Relaxed structures: amorphous In60Ga26Al14 oxide

A learned potential made each cell by melting and quenching, and DFT then relaxed it at 0 K.

A cell of the glass, with its volume free (Al6Ga10In24O60), relaxed in r2SCAN+rVV10:
100
Lattice="10.943 0 0 0 10.943 0 0 0 10.943" pbc="T T T"
O 1.034 4.513 0.102
O 9.661 0.479 0.266
In 8.009 4.891 0.35
O 9.483 3.407 0.512
In 6.813 8.717 0.644
O 3.633 2.475 0.831
O 3.694 5.933 0.797
In 1.646 6.376 0.781
O 6.54 6.594 0.84
O 4.669 8.923 0.756
O 8.819 8.617 1.148
O 0.91 2.034 1.162
O 6.27 3.818 1.152
Al 0.085 3.633 1.302
O 6.147 0.977 1.389
O 10.709 6.963 1.455
Ga 4.178 7.425 1.801
O 0.366 9.767 1.77
Al 2.482 1.752 1.947
O 2.805 0.052 2.041
In 10.27 0.677 2.174
O 2.404 7.81 2.189
In 4.837 10.588 2.281
O 8.619 5.247 2.393
Ga 10.049 8.499 2.569
Ga 1.994 9.49 2.727
O 6.672 9.471 2.665
In 6.226 2.491 2.841
O 0.52 4.582 2.779
In 6.732 5.835 2.955
O 5.037 6.941 3.309
O 10.141 2.325 3.365
Ga 10.074 5.669 3.41
O 2.132 2.4 3.534
O 9.456 10.109 3.642
Al 7.707 10.329 3.787
O 4.798 1.411 3.915
O 4.248 9.406 3.904
O 7.494 1.145 4.091
O 10.039 7.377 4.094
Ga 0.624 3.282 4.249
O 6.75 4.024 4.161
Al 5.682 8.301 4.396
O 7.189 7.223 4.478
O 1.443 9.585 4.482
In 8.725 2.663 4.961
O 10.112 4.442 5.052
In 3.291 2.16 5.234
O 6.851 9.67 5.194
In 10.848 10.431 5.564
In 5.849 0.49 5.687
O 3.813 4.143 5.795
In 3.108 9.253 5.765
In 8.577 7.642 5.85
O 4.775 7.977 5.935
O 9.969 1.317 6.02
O 1.295 2.952 6.016
In 5.896 4.366 6.074
O 3.814 0.333 6.228
O 5.606 2.344 6.709
O 7.971 3.508 6.731
O 9.93 8.977 6.753
O 1.305 0.324 6.903
Ga 10.267 4.635 6.983
O 6.402 6.033 7.091
Al 0.295 1.759 7.335
O 9.322 6.208 7.256
In 2.542 4.296 7.415
O 0.935 5.578 7.356
Ga 5.593 7.785 7.55
O 2.19 8.533 7.483
O 7.109 0.301 7.591
Ga 7.11 2.25 7.794
O 7.493 8.104 7.845
In 0.464 7.532 8.036
O 10.332 3.169 8.114
In 3.015 0.487 8.209
O 4.76 9.595 8.205
Ga 7.799 6.161 8.417
In 8.701 9.876 8.376
O 1.906 2.317 8.491
O 10.248 0.556 8.653
Al 5.939 10.679 8.902
O 4.737 7.179 9.086
O 3.78 4.282 9.151
O 4.831 1.049 9.308
O 6.885 4.865 9.467
In 3.244 8.553 9.459
O 10.199 8.756 9.496
O 7.39 2.196 9.585
In 9.445 2.115 9.85
O 1.522 7.44 9.943
O 7.14 9.937 9.931
O 2.297 10.413 9.901
O 9.002 6.242 9.961
In 2.412 3.221 10.292
In 5.095 5.558 10.275
In 0.316 10.406 10.332
In 5.606 2.253 10.796
Ga 9.774 7.573 10.894

A cell of the glass, with its volume free (Al5Ga11In24O60), relaxed in r2SCAN+rVV10:
100
Lattice="10.6313 0 0 0 10.6313 0 0 0 10.6313" pbc="T T T"
In 1.222 5.853 0.188
In 8.912 4.875 0.419
In 3.483 8.31 0.403
O 2.63 4.27 0.634
Al 6.419 10.289 0.626
O 5.245 4.621 0.667
O 0.103 1.847 0.799
O 4.657 10.245 0.846
In 0.898 10.463 0.914
O 7.06 8.791 1.233
O 2.659 1.311 1.348
In 9.079 8.318 1.348
In 6.182 2.876 1.364
O 4.929 7.192 1.524
O 7.759 6.317 1.558
O 7.16 0.889 1.663
O 0.078 4.902 1.849
O 2.337 6.748 1.796
In 1.554 3.081 1.98
O 8.026 3.595 1.993
In 3.931 5.352 2.161
O 2.408 9.483 2.155
In 9.132 1.665 2.346
O 9.927 10.284 2.384
Al 3.53 0.318 2.598
O 5.07 1.887 2.916
Ga 7.406 5.408 3.117
O 9.97 7.5 3.058
In 5.995 8.179 3.069
Ga 6.376 0.58 3.437
O 0.144 2.53 3.398
O 5.609 4.881 3.375
Al 10.344 5.777 3.363
In 2.25 7.84 3.516
O 4.832 10.004 3.467
O 2.901 3.997 3.615
O 7.391 9.651 3.954
O 2.773 1.102 4.109
O 7.859 1.556 4.249
O 8.938 4.991 4.151
In 9.893 9.344 4.223
O 4.225 7.608 4.32
O 1.049 6.009 4.518
O 6.928 6.804 4.461
Ga 1.113 1.645 4.709
In 4.37 2.702 4.702
O 1.188 8.802 4.957
O 10.334 0.594 5.231
In 8.156 3.328 5.193
Ga 5.473 5.635 5.199
Ga 2.156 4.728 5.341
O 6.132 3.782 5.619
In 4.414 9.326 5.577
O 5.463 0.685 5.669
O 1.299 3.127 5.945
O 3.77 5.415 5.885
In 7.532 10.51 5.912
O 9.035 8.944 6.082
In 0.879 7.421 6.45
In 7.733 7.348 6.583
O 3.775 2.577 6.711
O 6.174 9.02 6.769
O 6.085 6.16 6.948
O 2.014 0.411 7.035
O 3.148 8.277 6.997
O 8.58 3.842 7.091
In 10.494 0.134 7.219
O 1.578 5.534 7.174
O 9.686 6.618 7.305
Ga 4.919 1.323 7.386
Ga 2.114 2.226 7.536
O 8.505 0.579 7.592
In 10.379 4.603 7.617
In 6.539 4.289 7.882
In 3.696 6.385 7.899
O 6.374 2.195 8.042
O 0.652 8.942 7.958
O 0.253 2.095 8.131
Ga 2.543 9.641 8.154
O 4.431 10.45 8.377
Al 6.083 9.082 8.582
O 4.582 4.72 8.7
O 7.603 8.048 8.701
Al 7.579 1.277 8.905
In 9.641 8.089 8.989
O 2.811 2.278 9.269
O 5.036 7.899 9.426
O 7.472 5.17 9.567
O 2.484 6.991 9.618
O 6.778 10.466 9.563
O 10.556 4.319 9.721
Ga 10.233 2.45 9.784
O 8.426 2.29 10.014
Ga 3.973 3.649 10.047
O 2.395 9.991 9.998
Ga 3.66 0.844 10.308
O 5.047 2.123 10.449
O 9.941 9.573 10.463
In 6.23 6.512 10.554
O 9.958 6.822 10.621

A cell of the glass, with its volume free (Al5Ga11In24O60), relaxed in r2SCAN+rVV10:
100
Lattice="10.9033 0 0 0 10.9033 0 0 0 10.9033" pbc="T T T"
O 6.578 10.278 0.011
O 1.214 5.69 0.112
In 2.609 0.868 0.432
O 1.228 2.571 0.389
O 9.14 4.28 0.463
Ga 2.065 7.284 0.456
O 9.919 8.941 0.531
Ga 8.081 5.931 0.631
O 6.529 4.762 0.742
O 4.004 4.869 0.748
In 8.423 10.35 0.802
O 0.817 10.754 0.912
O 6.557 7.295 0.999
O 3.937 7.485 1.079
O 9.03 1.339 1.213
In 7.723 2.932 1.159
In 2.149 4.17 1.242
Al 5.253 5.925 1.482
In 0.026 1.699 1.969
O 1.588 8.054 2.116
O 3.343 0.158 2.321
O 8.693 6.348 2.384
In 10.711 9.251 2.479
In 3.589 9.049 2.559
O 8.466 9.612 2.81
O 10.463 3.646 2.889
In 7.173 7.865 3.022
O 1.89 2.338 3.054
O 7.625 3.67 3.068
O 1.949 5.108 3.118
O 5.577 6.042 3.224
Ga 9.067 4.791 3.319
O 5.476 9.311 3.53
O 10.773 0.187 3.567
O 6.853 1.15 3.645
Ga 1.068 3.717 3.97
In 1.557 6.919 4
In 2.5 0.741 4.212
O 10.803 8.194 4.392
O 2.451 9.48 4.403
Al 5.775 10.873 4.391
In 8.766 0.129 4.492
Al 7.286 2.679 4.459
O 3.554 7.162 4.587
Ga 4.642 5.613 4.757
O 7.964 7.696 4.867
O 4.448 0.949 5.095
O 9.239 4.937 5.17
O 8.73 2.111 5.289
O 3.614 4.236 5.422
O 6.3 3.618 5.576
O 0.822 3.206 5.677
Ga 3.543 8.658 5.664
O 6.917 10.431 5.708
In 9.699 6.847 5.804
O 1.016 6.189 5.888
In 0.62 9.561 5.911
O 1.739 0.412 6.193
O 9.679 10.393 6.283
In 4.556 2.573 6.432
O 5.385 6.307 6.431
In 6.691 8.047 6.371
In 9.851 3.359 6.554
O 4.923 9.246 6.647
In 2.014 4.465 6.847
O 2.279 8.673 7.073
In 6.924 4.918 7.255
O 8.111 6.651 7.306
O 10.481 8.056 7.398
Al 6.465 10.534 7.449
Ga 1.475 1.39 7.744
O 2.805 2.664 7.693
Al 9.503 0.332 7.799
O 7.798 0.784 7.94
O 10.55 1.753 7.886
O 5.712 3.138 8.121
O 8.474 3.749 8.13
O 0.209 4.963 8.062
In 1.247 7.05 8.07
O 2.883 5.772 8.228
Ga 4.541 6.473 8.174
O 7.093 9.052 8.219
O 5.129 0.364 8.361
In 3.42 9.851 8.509
Ga 7.354 2.391 8.627
In 8.871 8.126 8.781
O 4.362 8.044 9.041
O 1.748 0.128 9.146
O 5.834 5.574 9.078
O 9.782 10.133 9.15
In 10.403 4.885 9.94
O 1.47 8.298 9.898
In 5.118 3.869 10.136
O 9.046 6.576 10.089
Ga 5.385 0.705 10.24
Ga 0.367 9.829 10.249
O 6.785 2.135 10.368
O 3.997 10.232 10.598
In 5.403 8.569 10.693
O 4.215 2.073 10.752

A cell of the glass, with its volume free (Al6Ga10In24O60), relaxed in r2SCAN+rVV10:
100
Lattice="10.9742 0 0 0 10.9742 0 0 0 10.9742" pbc="T T T"
O 8.928 9.66 0.067
In 4.458 10.657 0.308
O 7.659 7.078 0.411
In 9.658 7.706 0.402
Al 1.073 0.44 0.655
In 8.454 2.238 0.765
O 9.611 3.865 0.805
O 5.353 1.436 0.911
O 6.775 3.629 0.916
O 1.588 4.979 0.918
O 0.651 7.919 1.054
O 4.799 5.999 1.201
In 8.068 5.233 1.319
O 2.606 10.963 1.364
O 4.893 9.215 1.747
O 10.692 0.14 1.789
Ga 8.971 10.3 1.83
O 7.964 0.829 2.112
Ga 5.472 2.809 2.091
O 9.892 6.218 2.219
In 0.068 4.043 2.345
In 5.664 7.463 2.441
In 3.192 5.409 2.517
O 3.817 3.382 2.663
Ga 0.805 7.122 2.78
O 2.612 7.567 2.758
O 8.383 8.93 2.888
In 3.124 9.6 2.95
O 7.217 6.1 3.031
O 1.095 2.343 3.096
Ga 0.133 0.825 3.509
O 1.267 5.358 3.538
O 9.417 3.196 3.648
O 6.363 2.95 3.741
O 4.351 0.301 3.781
In 3.002 1.845 3.86
O 4.667 6.059 3.886
In 7.898 1.586 4.124
In 8.982 6.776 4.061
O 1.622 10.862 4.09
O 9.623 0.317 4.419
O 5.858 8.561 4.411
Al 7.529 9.264 4.422
O 0.029 7.462 4.461
In 6.319 4.856 4.557
O 6.971 10.854 4.882
O 3.377 9.058 5.113
Ga 5.129 10.254 5.104
Al 9.451 3.732 5.341
O 8.362 5.123 5.408
O 8.313 8.111 5.444
Ga 0.765 6.016 5.452
In 4.383 7.205 5.62
O 0.11 4.247 5.748
O 3.32 2.366 5.884
In 1.703 9.976 5.964
O 2.512 6.011 6.117
O 8.649 2.361 6.199
O 5.696 5.641 6.347
In 9.706 0.374 6.52
O 0.641 1.393 6.629
In 1.641 3.281 6.772
O 10.903 9.609 6.813
O 5.022 10.452 6.955
O 10.765 6.581 7.066
In 9.426 8.2 7.162
O 8.342 10.013 7.485
In 3.889 1.147 7.551
O 4.219 7.875 7.626
In 7.127 5.248 7.744
O 2.354 10.53 7.883
In 2.543 6.614 8.072
Ga 8.376 2.563 8.177
O 6.596 3.186 8.176
O 9.022 4.304 8.318
O 8.219 7.011 8.437
Al 4.821 9.371 8.42
O 1.202 4.644 8.499
Ga 10.448 5.445 8.508
O 9.636 1.214 8.555
O 2.487 2.359 8.551
In 0.753 1.095 8.773
O 1.338 7.891 9.171
O 4.907 0.653 9.312
Al 2.032 9.469 9.305
O 6.331 9.156 9.411
In 7.999 10.561 9.387
O 5.896 5.951 9.453
Ga 6.938 7.448 9.709
O 3.689 9.333 9.839
O 7.65 1.547 9.988
In 5.708 2.462 10
O 3.009 6.111 10.025
O 10.531 6.206 10.194
O 0.881 10.467 10.151
In 2.123 3.655 10.261
O 4.209 3.811 10.417
Al 4.59 5.522 10.53
O 0.928 2.024 10.829
Ga 1.331 6.654 10.768

A cell of the glass, with its volume free (Al6Ga10In24O60), relaxed in r2SCAN+rVV10:
100
Lattice="10.742 0 0 0 10.742 0 0 0 10.742" pbc="T T T"
O 9.378 4.148 0.093
O 0.016 0.495 0.157
O 2.086 9.236 0.273
O 6.143 3.447 0.44
Ga 2.263 5.402 0.443
O 7.84 0.974 0.627
O 1.626 3.692 0.789
In 9.287 6.144 0.85
In 5.906 7.41 0.883
In 4.218 10.435 1.026
Ga 7.874 9.579 1.236
O 2.418 0.809 1.276
O 3.334 6.709 1.33
O 0.65 6.207 1.449
Al 1.01 10.441 1.492
O 8.006 7.717 1.653
O 6.035 9.532 1.839
Al 5.456 3.162 2.009
Ga 1.934 7.77 2.094
O 4.965 1.457 2.179
O 4.019 4.1 2.198
In 2.563 2.568 2.306
O 0.472 8.893 2.259
O 8.97 10.209 2.617
In 8.005 1.358 2.725
O 3.256 9.222 2.745
O 8.825 5.529 2.833
O 5.838 6.71 2.794
O 9.387 2.752 3.344
O 6.63 3.067 3.307
O 0.736 0.318 3.354
In 0.22 5.376 3.352
In 4.004 5.83 3.36
Ga 7.769 7.059 3.572
O 1.273 3.608 3.662
O 1.958 6.593 3.711
In 5.142 8.832 3.704
Al 10.281 9.431 3.71
O 9.507 7.879 4.3
In 5.31 1.431 4.401
O 3.161 1.918 4.363
In 8.106 4.143 4.399
In 2.558 10.488 4.46
O 7.254 0.64 4.575
In 10.519 1.709 4.654
O 6.869 8.385 4.704
O 4.201 7.324 4.946
O 4.191 4.421 4.958
O 4.555 10.333 5.041
Ga 2.441 3.605 5.145
O 7.22 5.879 5.096
O 9.914 5.397 5.242
O 1.15 8.899 5.2
O 9.868 10.463 5.383
In 2.217 7.149 5.82
Al 9.676 7.071 5.899
In 7.816 9.806 5.867
O 0.918 2.617 6.131
O 8.806 2.868 6.097
O 5.94 2.468 6.16
O 1.796 5.062 6.166
In 5.733 6.868 6.281
O 1.82 0.238 6.427
Al 4.906 3.806 6.424
Al 0.42 9.888 6.531
In 10.422 4.157 6.823
O 8.692 8.142 6.892
Ga 7.468 2.042 7.077
O 0.327 7.106 7.072
O 3.44 3.116 7.159
Ga 2.152 1.79 7.305
O 5.527 5.058 7.454
O 3.439 6.93 7.57
O 7.454 0.276 7.674
O 6.207 8.296 7.718
In 2.687 5.004 8.121
O 8.965 5.265 8.053
O 10.697 10.037 8.22
O 3.308 9.796 8.427
O 0.671 4.421 8.667
In 5.428 9.934 8.66
O 6.998 2.925 8.812
Ga 0.042 6.306 8.763
In 7.939 7.632 8.795
O 9.555 2.202 8.853
O 1.833 1.798 9.072
Ga 8.644 3.847 9.206
In 9.15 0.187 9.408
In 3.134 7.939 9.429
In 5.684 4.7 9.521
In 1.622 10.544 9.454
O 1.688 6.501 9.692
O 3.702 4.858 9.92
O 9.679 7.241 9.869
O 5.15 0.72 10.015
O 6.892 6.264 10.137
O 7.85 9.418 10.064
In 0.349 2.77 10.256
Ga 6.531 1.827 10.396
O 4.85 8.641 10.364
